Relaxed crystal structures

Sn3W2O9 (P63/m), relaxed in r2SCAN:
{"group": "P6_3/m", "cell": {"a": 8.518, "c": 7.542}, "sites": [["W", "4f", "1/3", "2/3", 0.0492], ["Sn", "6h", 0.7459, 0.7329, 0.25], ["O", "6h", 0.4647, 0.6088, 0.25], ["O", "12i", 0.7432, 0.5496, 0.0556]]}

Sn3W2O9 (P63/m), relaxed in r2SCAN:
{"group": "P6_3/m", "cell": {"a": 7.152, "c": 12.418}, "sites": [["W", "4f", "1/3", "2/3", 0.9162], ["Sn", "6h", 0.2195, 0.8883, 0.25], ["O", "2a", 0, 0, 0.25], ["O", "4f", "1/3", "2/3", 0.0559], ["O", "12i", 0.4047, 0.137, 0.1329]]}

Sn3W2O9 (P21/c), relaxed in r2SCAN:
{"group": "P2_1/n", "cell": {"a": 7.009, "b": 12.464, "c": 12.319, "beta": 92.59}, "sites": [["W", "4e", 0.6676, 0.4168, 0.4596], ["W", "4e", 0.6501, 0.1033, 0.3708], ["Sn", "4e", 0.4286, 0.3027, 0.1878], ["Sn", "4e", 0.1187, 0.2837, 0.4102], ["Sn", "4e", -0.067, 0.29, 0.1321], ["O", "4e", 0.1564, 0.3209, 0.2477], ["O", "4e", 0.6499, 0.557, 0.4916], ["O", "4e", 0.6884, 0.9665, 0.3445], ["O", "4e", 0.5371, 0.3666, 0.3412], ["O", "4e", 0.4732, 0.1537, 0.2742], ["O", "4e", 0.9103, 0.4046, 0.4207], ["O", "4e", 0.867, 0.1756, 0.357], ["O", "4e", 0.6665, 0.3273, 0.5729], ["O", "4e", 0.5721, 0.119, 0.5061]]}

Hf3Sb2O9 (C2), relaxed in r2SCAN:
{"group": "C2", "cell": {"a": 5.153, "b": 5.137, "c": 13.008, "beta": 96.85}, "sites": [["Hf", "2a", 0, 0, 0], ["Hf", "4c", 0.5536, 0.0017, 0.1954], ["Sb", "4c", 0.1655, 1.0027, 0.3936], ["O", "4c", 0.2769, 0.2489, 0.0879], ["O", "4c", 0.2823, 0.7452, 0.1076], ["O", "4c", 0.3081, 0.2362, 0.284], ["O", "4c", 0.315, 0.7506, 0.2999], ["O", "2b", 0, 0.524, 0.5]]}

Sn3W2O9 (P213), relaxed in r2SCAN:
{"group": "P2_13", "cell": {"a": 10.6}, "sites": [["W", "4a", 0.3004, 0.3004, 0.3004], ["W", "4a", 0.7605, 0.7605, 0.7605], ["Sn", "12b", 0.9899, 0.2231, 0.9781], ["O", "4a", 0.0437, 0.0437, 0.0437], ["O", "4a", 0.2062, 0.2062, 0.2062], ["O", "4a", 0.8538, 0.8538, 0.8538], ["O", "12b", 0.9373, 0.1579, 0.7912], ["O", "12b", 0.1715, 0.2439, 0.8947]]}

Sn3W2O9 (P-1), relaxed in r2SCAN:
{"group": "P-1", "cell": {"a": 6.93, "b": 7.211, "c": 13.338, "alpha": 74.3, "beta": 105.15, "gamma": 118.91}, "sites": [["W", "2i", 0.7841, 0.3775, 0.4104], ["W", "2i", 0.6835, 0.4316, 0.0899], ["Sn", "2i", 0.3119, 0.9383, 0.2875], ["Sn", "2i", 0.1678, 0.3732, 0.244], ["Sn", "2i", 0.7306, 0.8447, 0.2087], ["O", "2i", 0.0676, 0.0448, 0.2579], ["O", "2i", 0.8558, 0.3435, 0.5519], ["O", "2i", 0.5941, 0.4433, 0.9511], ["O", "2i", 0.5064, 0.1647, 0.3939], ["O", "2i", 0.9232, 0.3087, 0.3411], ["O", "2i", 0.736, 0.6079, 0.3467], ["O", "2i", 0.4821, 0.2251, 0.1681], ["O", "2i", 0.8971, 0.3435, 0.1159], ["O", "2i", 0.8393, 0.6839, 0.1392]]}
